Relaxed structures: I41/a CaZnF4(001) on C2/c BiVO4(010)

1 cell of CaZnF4(001) on 1 of BiVO4(010), with [010] along [001]; the film is strained by −2.3% and −2.5% in the plane and +2.3% along its normal. The learned potential PET-MAD placed the film on the substrate, for up to three pairs of terminations. DFT then relaxed up to 6 Å on each side of the interface, with the rest of the substrate held and the rest of the film rigid, and the same atoms of each slab alone.

The interface (8 Bi, 7 Ca, 28 F, 32 O, 8 V and 7 Zn atoms), relaxed in r2SCAN+rVV10:
90
Lattice="5.1104 0 0 0.0016 5.1177 0 0 0 56" pbc="T T F"
O 2.017 1.145 7.126
O 0.517 3.979 7.131
V 1.276 0.001 8.068
Bi 3.841 2.563 8.102
O 5.075 0.831 8.974
O 2.606 4.291 8.955
O 2.585 1.801 9.914
O 5.09 3.321 9.907
V 1.279 2.558 10.809
Bi 3.837 5.117 10.811
O 1.96 3.794 11.749
O 0.594 1.327 11.755
O 3.12 1.288 12.857
O 4.547 3.829 12.857
Bi 1.278 0 13.774
V 3.834 2.559 13.779
O 0 1.835 14.695
O 2.557 3.282 14.695
O 2.556 0.724 15.734
O 0.001 4.394 15.734
V 3.833 0 16.65
Bi 1.278 2.559 16.655
O 4.546 1.271 17.572
O 3.121 3.847 17.572
O 1.991 1.271 18.639
O 0.566 3.847 18.639
V 1.278 0 19.561
Bi 3.834 2.559 19.556
O 0.001 0.724 20.477
O 2.556 4.394 20.477
O 2.555 1.835 21.516
O 0.001 3.282 21.516
Bi 3.833 0 22.437
V 1.278 2.559 22.432
O 0.565 1.288 23.354
O 1.992 3.83 23.354
O 3.125 1.303 24.418
O 4.547 3.829 24.425
V 3.836 2.561 25.341
Bi 1.276 0 25.352
O 0.007 1.833 26.241
O 2.552 3.292 26.25
O 2.592 0.768 27.301
O 0.009 4.372 27.296
Bi 1.3 2.561 28.159
V 3.846 5.111 28.231
O 3.062 3.885 29.127
O 4.602 1.166 29.202
F 2.073 1.425 30.172
F 0.467 3.702 30.152
Ca 3.807 2.598 31.055
Zn 1.201 0.025 31.16
F 2.665 4.299 32.055
F 5.083 1.072 32.173
F 0.01 3.637 32.817
F 2.615 1.736 32.89
Ca 3.802 0.064 33.88
Zn 1.231 2.607 33.874
F 0.299 1.313 34.922
F 2.167 3.946 34.886
F 2.864 1.297 35.632
F 4.727 3.933 35.632
Ca 1.238 0.057 36.666
Zn 3.794 2.617 36.664
F 5.107 1.682 37.701
F 2.476 3.546 37.697
F 2.475 0.988 38.427
F 5.107 4.24 38.422
Zn 3.793 0.056 39.459
Ca 1.237 2.615 39.458
F 4.726 1.371 40.493
F 2.865 3.855 40.491
F 2.171 1.374 41.219
F 0.309 3.856 41.219
Zn 1.238 0.058 42.252
Ca 3.794 2.616 42.253
F 5.03 0.988 43.284
F 2.553 4.241 43.288
F 2.572 1.679 44.029
F 5.012 3.548 44.034
Zn 1.24 2.618 45.025
Ca 3.793 0.058 45.077
F 0.347 1.263 46.023
F 2.14 3.964 46.027
F 2.885 1.305 46.907
F 4.714 3.929 46.906
Ca 1.238 0.061 47.796
Zn 3.794 2.621 47.999
F 5.082 1.543 48.855
F 2.517 3.709 48.857

The strained slab of I41/a CaZnF4(001) alone (7 Ca, 28 F and 7 Zn atoms), relaxed in r2SCAN+rVV10:
42
Lattice="5.1104 0 0 0.0016 5.1177 0 0 0 32" pbc="T T F"
F 2.328 1.348 6.603
F 0.166 3.898 6.604
Zn 1.244 0.066 7.455
Ca 3.799 2.626 7.662
F 5.044 0.981 8.548
F 2.555 4.27 8.549
F 2.591 1.731 9.43
F 5.006 3.524 9.43
Ca 3.797 0.067 10.376
Zn 1.243 2.627 10.438
F 0.31 1.284 11.425
F 2.184 3.962 11.427
F 2.87 1.304 12.171
F 4.733 3.94 12.171
Ca 1.244 0.064 13.205
Zn 3.8 2.624 13.203
F 0.002 1.689 14.24
F 2.482 3.553 14.236
F 2.481 0.995 14.966
F 0.003 4.247 14.962
Zn 3.798 0.063 15.999
Ca 1.243 2.622 15.998
F 4.732 1.378 17.033
F 2.87 3.862 17.031
F 2.177 1.381 17.758
F 0.315 3.863 17.759
Zn 1.244 0.065 18.791
Ca 3.8 2.623 18.792
F 5.036 0.995 19.824
F 2.559 4.248 19.827
F 2.577 1.686 20.569
F 5.018 3.555 20.573
Ca 3.799 0.065 21.616
Zn 1.246 2.625 21.564
F 0.352 1.27 22.563
F 2.146 3.971 22.566
F 2.89 1.312 23.447
F 4.72 3.936 23.445
Ca 1.244 0.068 24.335
Zn 3.8 2.628 24.539
F 5.088 1.55 25.394
F 2.523 3.716 25.397

The interface (8 Bi, 7 Ca, 28 F, 32 O, 8 V and 7 Zn atoms), relaxed in r2SCAN+rVV10:
90
Lattice="5.1104 0 0 0.0016 5.1177 0 0 0 56" pbc="T T F"
O 2.406 1.825 7.099
O 0.123 3.327 7.128
V 1.275 2.559 8.055
Bi 3.843 5.098 8.086
O 0.452 1.229 8.941
O 2.111 3.873 8.952
O 3.075 1.259 9.897
O 4.592 3.86 9.898
Bi 1.28 0.001 10.801
V 3.83 2.558 10.797
O 5.068 1.871 11.737
O 2.597 3.245 11.742
O 2.556 0.724 12.829
O 0.001 4.394 12.829
V 3.833 0 13.745
Bi 1.278 2.559 13.75
O 4.546 1.271 14.667
O 3.121 3.847 14.667
O 1.991 1.271 15.734
O 0.566 3.847 15.734
V 1.278 0 16.656
Bi 3.834 2.559 16.651
O 0.001 0.724 17.572
O 2.556 4.394 17.572
O 2.555 1.835 18.611
O 0.001 3.282 18.611
Bi 3.833 0 19.532
V 1.278 2.559 19.527
O 0.565 1.288 20.449
O 1.992 3.83 20.449
O 3.12 1.288 21.517
O 4.547 3.829 21.517
Bi 1.278 0 22.433
V 3.834 2.559 22.438
O 0 1.835 23.354
O 2.557 3.282 23.354
O 2.565 0.724 24.4
O 5.09 4.4 24.395
Bi 1.287 2.541 25.321
V 3.83 5.108 25.323
O 4.576 1.249 26.234
O 3.107 3.817 26.216
O 2.056 1.209 27.227
O 0.493 3.861 27.326
V 1.293 0.012 28.205
Bi 3.856 2.556 28.18
O 2.511 4.325 29.12
O 0.231 0.92 29.182
F 4.852 3.564 30.07
F 2.921 1.615 30.231
Zn 3.548 4.899 30.804
Ca 1.007 2.181 31.24
F 2.241 3.995 31.949
F 4.817 0.525 32.081
F 4.912 3.089 32.929
F 2.186 1.364 32.976
Ca 1.034 4.739 33.863
Zn 3.605 2.168 33.968
F 4.543 0.835 34.938
F 2.656 3.529 34.908
F 1.971 0.853 35.66
F 0.11 3.489 35.66
Zn 1.04 2.17 36.692
Ca 3.596 4.729 36.693
F 4.831 1.24 37.725
F 2.353 3.104 37.729
F 2.351 0.546 38.45
F 4.832 3.798 38.455
Ca 3.593 2.171 39.486
Zn 1.04 4.73 39.487
F 0.109 0.931 40.519
F 1.972 3.415 40.521
F 2.664 0.93 41.248
F 4.527 3.412 41.247
Ca 1.04 2.17 42.281
Zn 3.596 4.728 42.279
F 4.907 0.545 43.316
F 2.276 3.799 43.312
F 2.257 1.238 44.062
F 4.928 3.107 44.057
Zn 3.596 2.168 45.052
Ca 1.04 4.728 45.105
F 4.495 0.822 46.055
F 2.703 3.523 46.051
F 1.958 0.857 46.934
F 0.131 3.481 46.935
Ca 3.596 4.725 47.824
Zn 1.039 2.165 48.027
F 4.872 1.077 48.885
F 2.328 3.243 48.883
